Relaxed structures: Fm-3m LaS(100) on Fd-3m YPt2(100)

8 cells of LaS(100) on 5 of YPt2(100), with [010] along [01-3]; the film is strained by +2.9% and +2.9% in the plane and −1.0% along its normal. The learned potential PET-MAD placed the film on the substrate, for up to three pairs of terminations. DFT then relaxed up to 6 Å on each side of the interface, with the rest of the substrate held and the rest of the film rigid, and the same atoms of each slab alone.

The interface (32 La, 70 Pt, 32 S and 35 Y atoms), relaxed in r2SCAN+rVV10:
169
Lattice="5.3971 10.7942 0 -10.7942 5.3971 0 0 0 38.4" pbc="T T F"
Y -8.473 5.404 7.488
Y -3.076 5.404 7.488
Y 2.321 5.404 7.488
Y -3.076 10.801 7.488
Y 2.321 10.801 7.488
Pt 0.07 1.44 8.341
Pt -5.34 3.978 8.335
Pt 0.057 3.978 8.335
Pt -5.327 6.837 8.341
Pt 0.07 6.837 8.341
Pt -5.34 9.375 8.335
Pt 0.057 9.375 8.335
Pt -5.327 12.234 8.341
Pt 0.07 12.234 8.341
Pt -5.34 14.772 8.335
Y -2.769 2.708 9.389
Y -8.166 8.105 9.389
Y -2.769 8.105 9.389
Y 2.628 8.105 9.389
Y -2.769 13.502 9.389
Pt -6.987 5.407 9.967
Pt -1.589 5.407 9.967
Pt -6.987 10.804 9.967
Pt -1.589 10.804 9.967
Pt 3.808 10.804 9.967
Pt -9.685 5.396 10.381
Pt -4.288 5.396 10.381
Pt 1.11 5.396 10.381
Pt -4.287 10.793 10.381
Pt 1.11 10.793 10.381
Y -0.059 2.698 11.228
Y -5.456 8.095 11.228
Y -0.059 8.095 11.228
Y -5.456 13.493 11.228
Y -0.059 13.493 11.228
Pt -2.68 1.361 12.09
Pt -8.07 4.074 12.113
Pt -2.673 4.074 12.113
Pt -8.077 6.758 12.09
Pt -2.68 6.758 12.09
Pt 2.717 6.758 12.09
Pt -8.07 9.471 12.113
Pt -2.673 9.471 12.113
Pt 2.724 9.471 12.113
Pt -2.68 12.155 12.09
Y 0 0 13.06
Y -5.397 5.397 13.06
Y 0 5.397 13.06
Y -5.397 10.794 13.06
Y 0 10.794 13.06
Pt -4.048 2.699 14.014
Pt -1.349 2.699 14.014
Pt 1.349 2.698 14.014
Pt -6.746 8.096 14.014
Pt -4.048 8.096 14.014
Pt -1.349 8.096 14.014
Pt 1.349 8.096 14.014
Pt 4.048 8.096 14.014
Pt -4.048 13.493 14.014
Pt -1.349 13.493 14.014
Y -2.69 5.419 14.937
Y -8.092 10.796 14.935
Y -8.08 5.446 14.959
Y -2.707 10.792 14.962
Y 2.709 10.797 14.974
Pt -0.019 1.353 15.839
Pt 0.016 9.518 15.789
Pt -5.429 4.101 15.908
Pt 0.032 4.069 15.892
Pt -0.023 6.799 15.936
Pt -5.498 9.479 15.922
Pt -5.294 6.78 15.961
Pt -5.377 12.159 15.982
Pt -0.122 12.184 16.031
Pt -5.269 14.879 15.989
Y -2.864 2.776 16.843
Y -2.649 8.085 16.836
Y -2.699 13.523 16.83
Y 2.861 8.023 16.856
Y -8.12 8.145 16.86
Pt -1.383 5.342 17.744
Pt 1.4 5.471 17.736
Pt 1.369 10.717 17.708
Pt 4.058 10.873 17.733
Pt -6.751 5.516 17.794
Pt -9.401 5.717 17.824
Pt -1.363 10.521 17.81
Pt -4.017 10.666 17.795
Pt -4.056 5.342 17.919
Pt -6.713 10.805 17.981
Y -0.118 2.699 18.665
Y -5.353 8.095 18.694
Y 0.101 8.13 18.679
Y -5.433 3.019 19.13
Y -5.364 13.171 19.147
Pt -2.838 1.539 19.395
Pt 2.839 9.263 19.397
Pt -2.58 12.224 19.435
Pt -2.823 14.786 19.448
Pt -2.527 6.89 19.591
Pt -8.356 9.297 19.619
Pt -2.63 4.187 19.92
Pt 2.6 6.618 19.924
Pt -7.836 6.717 19.922
Pt -2.788 9.499 19.906
La -4.599 6.009 21.771
La -6.27 10.227 21.775
La -8.747 4.714 21.999
La -2.077 11.524 22.002
La -3.228 1.986 22.075
S -5.9 3.35 22.131
La 0.783 3.419 22.054
La -0.847 7.452 22.052
La 3.197 8.853 22.071
S -4.926 12.878 22.13
S -0.563 0.694 22.245
S -1.925 4.687 22.241
S 1.869 6.172 22.25
S -7.325 7.376 22.19
S -3.55 8.877 22.155
S 0.541 10.157 22.25
S -4.699 6.084 24.875
S -6.139 10.166 24.877
S -3.36 2.033 25.023
S 0.704 3.393 24.984
S -8.749 4.721 24.985
S -0.748 7.463 24.98
S 3.327 8.82 25.021
S -2.083 11.523 24.987
La -0.646 0.694 25.112
La -6.052 3.394 25.066
La -2.029 4.733 25.095
La 1.984 6.126 25.098
La -7.393 7.428 25.066
La -3.443 8.819 25.057
La 0.611 10.156 25.112
La -4.779 12.852 25.066
S -0.697 0.704 27.942
S -6.094 3.403 27.942
S -2.046 4.752 27.942
S 2.001 6.101 27.942
S -7.444 7.451 27.942
S -3.396 8.8 27.942
S 0.652 10.149 27.942
S -4.745 12.848 27.942
La -3.392 2.052 27.953
La 0.656 3.401 27.953
La -8.789 4.751 27.953
La -4.742 6.1 27.953
La -0.694 7.449 27.953
La 3.354 8.798 27.953
La -6.091 10.148 27.953
La -2.043 11.497 27.953
La -0.697 0.701 30.711
La -6.094 3.4 30.711
La -2.046 4.749 30.711
La 2.002 6.098 30.711
La -7.443 7.447 30.711
La -3.395 8.797 30.711
La 0.653 10.146 30.711
La -4.745 12.845 30.711
S -3.393 2.052 30.949
S 0.655 3.401 30.949
S -8.79 4.75 30.949
S -4.742 6.099 30.949
S -0.695 7.449 30.949
S 3.353 8.798 30.949
S -6.092 10.147 30.949
S -2.044 11.496 30.949

The strained slab of Fm-3m LaS(100) alone (32 La and 32 S atoms), relaxed in r2SCAN+rVV10:
64
Lattice="5.3971 10.7942 0 -10.7942 5.3971 0 0 0 22.4" pbc="T T F"
S -0.682 0.712 6.751
S -6.079 3.411 6.751
S -2.031 4.76 6.751
S 2.017 6.109 6.751
S -7.428 7.459 6.751
S -3.38 8.808 6.751
S 0.668 10.157 6.751
S -4.729 12.856 6.751
La -3.382 2.06 6.988
La 0.666 3.409 6.988
La -8.779 4.759 6.988
La -4.731 6.108 6.988
La -0.683 7.457 6.988
La 3.365 8.807 6.988
La -6.08 10.156 6.988
La -2.033 11.505 6.988
La -0.681 0.712 9.752
S -3.383 2.063 9.757
La -6.079 3.41 9.752
S 0.665 3.412 9.757
S -8.78 4.761 9.757
La -2.031 4.76 9.752
S -4.732 6.111 9.757
La 2.017 6.109 9.752
La -7.428 7.458 9.752
S -0.684 7.46 9.757
La -3.38 8.808 9.752
S 3.364 8.809 9.757
S -6.081 10.159 9.757
La 0.668 10.157 9.752
S -2.033 11.508 9.757
La -4.729 12.855 9.752
S -0.684 0.712 12.642
S -6.081 3.411 12.642
S -2.033 4.76 12.642
S 2.015 6.109 12.642
S -7.43 7.459 12.642
S -3.382 8.808 12.642
S 0.666 10.157 12.642
S -4.731 12.856 12.642
La -3.379 2.06 12.653
La 0.669 3.409 12.653
La -8.776 4.759 12.653
La -4.728 6.108 12.653
La -0.68 7.457 12.653
La 3.368 8.806 12.653
La -6.077 10.156 12.653
La -2.03 11.505 12.653
La -0.683 0.709 15.411
La -6.08 3.408 15.411
La -2.033 4.757 15.411
La 2.015 6.106 15.411
La -7.43 7.455 15.411
La -3.382 8.805 15.411
La 0.666 10.154 15.411
La -4.731 12.852 15.411
S -3.38 2.06 15.649
S 0.668 3.409 15.649
S -8.777 4.758 15.649
S -4.729 6.107 15.649
S -0.681 7.457 15.649
S 3.367 8.806 15.649
S -6.078 10.155 15.649
S -2.031 11.505 15.649

The interface (32 La, 70 Pt, 32 S and 35 Y atoms), relaxed in r2SCAN+rVV10:
169
Lattice="5.3971 10.7942 0 -10.7942 5.3971 0 0 0 38.4" pbc="T T F"
Pt -5.398 3.513 7.463
Pt -0.001 3.513 7.463
Pt -5.398 8.911 7.463
Pt -0.001 8.911 7.463
Pt -5.398 14.308 7.463
Y -2.697 2.642 7.972
Y -8.094 8.039 7.972
Y -2.697 8.039 7.972
Y 2.7 8.039 7.972
Y -2.697 13.437 7.972
Pt -9.498 5.46 8.857
Pt -6.7 5.458 8.855
Pt -4.101 5.46 8.857
Pt -1.303 5.458 8.855
Pt 1.297 5.46 8.857
Pt -6.7 10.855 8.855
Pt -4.101 10.857 8.857
Pt -1.303 10.855 8.855
Pt 1.297 10.857 8.857
Pt 4.094 10.855 8.855
Y 0.003 2.597 9.955
Y -5.394 7.994 9.955
Y 0.003 7.994 9.955
Y -5.394 13.391 9.955
Y 0.003 13.391 9.955
Pt -2.699 1.362 10.75
Pt -8.096 6.759 10.75
Pt -2.699 6.759 10.75
Pt 2.698 6.759 10.75
Pt -2.699 12.156 10.75
Pt -8.098 4.079 10.755
Pt -2.701 4.079 10.755
Pt -8.098 9.476 10.755
Pt -2.701 9.476 10.755
Pt 2.697 9.476 10.755
Y -5.397 5.351 11.748
Y 0 5.351 11.748
Y -5.397 10.748 11.748
Y 0 10.748 11.748
Y -5.397 16.145 11.748
Pt -4.048 2.699 12.662
Pt -1.349 2.699 12.662
Pt 1.349 2.698 12.662
Pt -6.746 8.096 12.662
Pt -4.048 8.096 12.662
Pt -1.349 8.096 12.662
Pt 1.349 8.096 12.662
Pt 4.048 8.096 12.662
Pt -4.048 13.493 12.662
Pt -1.349 13.493 12.662
Y -8.096 5.397 13.616
Y -2.699 5.397 13.616
Y 2.699 5.397 13.616
Y -2.699 10.794 13.616
Y 2.699 10.794 13.616
Pt 0 1.349 14.57
Pt -5.397 4.048 14.57
Pt 0 4.048 14.57
Pt -5.397 6.746 14.57
Pt 0 6.746 14.57
Pt -5.397 9.445 14.57
Pt 0 9.445 14.57
Pt -5.397 12.143 14.57
Pt 0 12.143 14.57
Pt -5.397 14.842 14.57
Y -2.582 2.696 15.462
Y -8.104 8.096 15.497
Y -2.676 8.102 15.541
Y 2.785 8.083 15.474
Y -2.679 13.486 15.499
Pt -4.019 10.788 16.393
Pt -9.416 5.443 16.458
Pt -6.735 5.371 16.501
Pt -4.018 5.364 16.506
Pt 1.352 5.372 16.476
Pt -1.345 5.497 16.52
Pt 4.067 10.744 16.451
Pt -6.764 10.758 16.497
Pt 1.412 10.834 16.513
Pt -1.354 10.782 16.609
Y -5.232 2.633 17.197
Y 0.171 8.224 17.293
Y 0.047 2.746 17.42
Y -5.416 7.935 17.371
Y -5.328 13.4 17.369
Pt -2.753 14.676 18.279
Pt -2.584 3.978 18.411
Pt 2.584 6.768 18.401
Pt -3.029 9.313 18.355
Pt -8.144 9.37 18.404
Pt 2.827 9.384 18.415
Pt -2.347 1.389 18.473
Pt -8.05 6.663 18.454
Pt -2.994 12.051 18.464
Pt -2.834 6.706 18.603
Y -5.588 10.627 19.12
Y -5.207 16.079 19.127
Y -5.246 5.185 19.328
Y -0.127 5.601 19.278
Y 0.676 10.928 19.425
Pt -0.954 13.271 19.638
Pt -0.904 8.442 19.762
Pt -6.335 13.329 20.04
Pt 1.011 2.778 20.133
Pt -6.395 7.894 20.134
La -2.104 3.061 21.157
La -3.372 7.576 21.469
La 2.159 4.599 22.002
La -7.602 6.147 21.999
S -4.705 4.856 22.119
S -0.654 5.797 22.111
La 0.729 8.482 22.058
S 1.79 11.321 22.122
La -4.557 11.808 22.131
S 0.419 1.808 22.25
S -5.835 9.088 22.162
La 4.501 9.954 22.244
S -1.997 10.202 22.228
La -0.783 12.978 22.24
S 3.336 7.246 22.311
S -3.411 14.4 22.3
S -3.359 7.406 24.903
S -2.106 3.296 24.962
S 2.001 4.641 24.973
S -7.434 6.105 24.967
S 0.613 8.676 25.009
S -4.723 11.478 25.027
La 0.602 1.98 25.106
La -4.719 4.752 25.063
La -0.724 5.954 25.05
La 3.345 7.345 25.136
La -6.046 8.776 25.076
La -2.038 10.092 25.092
S 4.644 10.073 25.073
La 1.951 11.408 25.096
S -0.693 12.832 25.098
La -3.415 14.202 25.14
S 0.637 1.991 27.961
La -2.058 3.339 27.973
S -4.76 4.69 27.961
La 1.99 4.688 27.973
La -7.456 6.038 27.973
S -0.713 6.039 27.961
La -3.408 7.387 27.973
S 3.335 7.388 27.961
S -6.11 8.738 27.961
La 0.64 8.736 27.973
S -2.062 10.087 27.961
La 4.688 10.085 27.973
La -4.757 11.435 27.973
S 1.986 11.436 27.961
La -0.709 12.784 27.973
S -3.411 14.135 27.961
La 0.637 1.988 30.731
La -4.76 4.686 30.731
La -0.712 6.036 30.731
La 3.336 7.385 30.731
La -6.109 8.734 30.731
La -2.061 10.084 30.731
La 1.986 11.433 30.731
La -3.411 14.131 30.731
S -2.059 3.339 30.969
S 1.989 4.688 30.969
S -7.456 6.037 30.969
S -3.409 7.386 30.969
S 0.639 8.736 30.969
S 4.687 10.085 30.969
S -4.758 11.434 30.969
S -0.71 12.783 30.969

The interface (32 La, 70 Pt, 32 S and 35 Y atoms), relaxed in r2SCAN+rVV10:
169
Lattice="5.3971 10.7942 0 -10.7942 5.3971 0 0 0 38.4" pbc="T T F"
Pt 0.001 1.44 7.53
Pt -5.396 3.992 7.51
Pt 0.001 3.992 7.51
Pt -5.396 6.837 7.53
Pt 0.001 6.837 7.53
Pt -5.396 9.389 7.51
Pt 0.001 9.389 7.51
Pt -5.396 12.234 7.53
Pt 0.001 12.234 7.53
Pt -5.396 14.786 7.51
Y -2.699 2.71 8.073
Y -8.096 8.107 8.073
Y -2.699 8.107 8.073
Y 2.698 8.107 8.073
Y -2.699 13.504 8.073
Pt -9.454 5.398 9.33
Pt -6.734 5.395 9.332
Pt -4.057 5.398 9.33
Pt -1.336 5.395 9.332
Pt 1.34 5.398 9.33
Pt -6.734 10.792 9.332
Pt -4.057 10.795 9.33
Pt -1.336 10.792 9.332
Pt 1.34 10.795 9.33
Pt 4.061 10.792 9.332
Y -5.394 2.704 10.159
Y 0.003 2.704 10.159
Y -5.394 8.101 10.159
Y 0.003 8.101 10.159
Y -5.394 13.498 10.159
Pt -2.697 1.362 11.17
Pt -8.097 4.05 11.182
Pt -2.7 4.05 11.182
Pt -8.094 6.759 11.17
Pt -2.697 6.759 11.17
Pt 2.7 6.759 11.17
Pt -8.097 9.447 11.182
Pt -2.7 9.447 11.182
Pt 2.697 9.447 11.182
Pt -2.697 12.156 11.17
Y 0.001 0.001 12.12
Y -5.396 5.398 12.12
Y 0.001 5.398 12.12
Y -5.396 10.795 12.12
Y 0.001 10.795 12.12
Pt -4.048 2.699 13.056
Pt -1.349 2.699 13.056
Pt 1.349 2.698 13.056
Pt -6.746 8.096 13.056
Pt -4.048 8.096 13.056
Pt -1.349 8.096 13.056
Pt 1.349 8.096 13.056
Pt 4.048 8.096 13.056
Pt -4.048 13.493 13.056
Pt -1.349 13.493 13.056
Y -8.096 5.397 14.011
Y -2.699 5.397 14.011
Y 2.699 5.397 14.011
Y -2.699 10.794 14.011
Y 2.699 10.794 14.011
Pt -5.395 12.087 14.816
Pt -0.037 4.016 14.924
Pt -5.313 4.082 14.927
Pt -5.359 6.738 14.877
Pt -0.031 6.682 14.923
Pt -5.444 14.853 14.871
Pt 0.02 1.318 14.955
Pt -5.428 9.428 14.972
Pt -0.02 9.454 15.007
Pt 0.005 12.108 14.972
Y -8.014 8.104 15.792
Y -2.931 2.713 16.139
Y -2.395 8.069 16.075
Y 2.282 8.087 16.204
Y -2.141 13.47 16.233
Pt -9.304 5.249 16.791
Pt 1.33 5.301 16.809
Pt -6.662 5.466 16.792
Pt -3.976 5.544 16.814
Pt -4.002 10.824 16.776
Pt -6.809 10.952 16.828
Pt -1.355 5.278 16.877
Pt 1.398 10.837 16.95
Pt 4.11 10.64 16.999
Pt -1.317 10.66 17.115
Y -5.2 13.444 17.334
Y 0.2 2.469 17.536
Y -5.366 8.213 17.611
Pt -8.113 9.367 18.727
Pt -7.892 6.797 18.763
Pt -2.87 12.238 18.828
Pt -2.87 4.062 18.891
Pt -2.667 6.816 18.927
Pt 2.108 6.92 18.929
Y 0.27 12.691 18.939
Pt -7.501 3.945 18.974
Pt -3.227 9.511 18.965
Pt -1.883 1.658 19.091
Y -0.502 8.556 19.096
Y -0.036 5.074 19.364
Y -5.259 5.557 19.389
Y 2.515 9.882 19.383
Y -10.075 5.168 19.511
Y -5.848 10.889 19.478
Pt -6.295 13.548 19.815
La -7.972 8.042 21.519
La -2.632 5.289 21.781
La -3.67 9.099 21.779
La -1.453 1.583 21.913
La -6.94 3.815 21.94
La 1.826 6.846 21.884
S 0.188 4.167 22.04
S -4.238 2.658 22.107
S -5.368 6.532 22.061
S -0.951 7.988 22.064
S -9.512 5.456 22.176
S 2.819 9.615 22.211
S -6.399 10.563 22.16
La 0.046 10.75 22.204
S -2.605 11.886 22.171
La -5.129 13.36 22.234
S -7.976 8.039 24.842
S -1.258 1.368 24.926
S -6.693 3.991 24.933
S -2.585 5.344 24.855
S 1.553 6.696 24.902
S -3.882 9.304 24.892
La -3.983 2.676 25.02
La 0.139 4.036 25.003
La -5.294 6.654 25.015
La -1.171 7.996 25.01
La 2.854 9.423 25.049
La -6.572 10.692 25.049
S 0.142 10.723 25.027
La -9.362 5.378 25.057
La -2.59 12.039 25.066
S -5.273 13.434 25.058
La -1.221 1.292 27.904
S -3.923 2.642 27.893
La -6.618 3.99 27.904
S 0.125 3.992 27.893
S -9.32 5.341 27.893
La -2.57 5.34 27.904
S -5.272 6.69 27.893
La 1.478 6.689 27.904
La -7.967 8.038 27.904
S -1.224 8.04 27.893
La -3.919 9.387 27.904
S 2.824 9.389 27.893
S -6.621 10.738 27.893
La 0.129 10.737 27.904
S -2.573 12.087 27.893
La -5.268 13.435 27.904
La -3.922 2.639 30.663
La 0.126 3.989 30.663
La -9.319 5.338 30.663
La -5.271 6.687 30.663
La -1.224 8.036 30.663
La 2.824 9.386 30.663
La -6.621 10.735 30.663
La -2.573 12.084 30.663
S -1.222 1.291 30.9
S -6.619 3.99 30.9
S -2.571 5.339 30.9
S 1.477 6.688 30.9
S -7.968 8.038 30.9
S -3.92 9.387 30.9
S 0.128 10.736 30.9
S -5.269 13.435 30.9
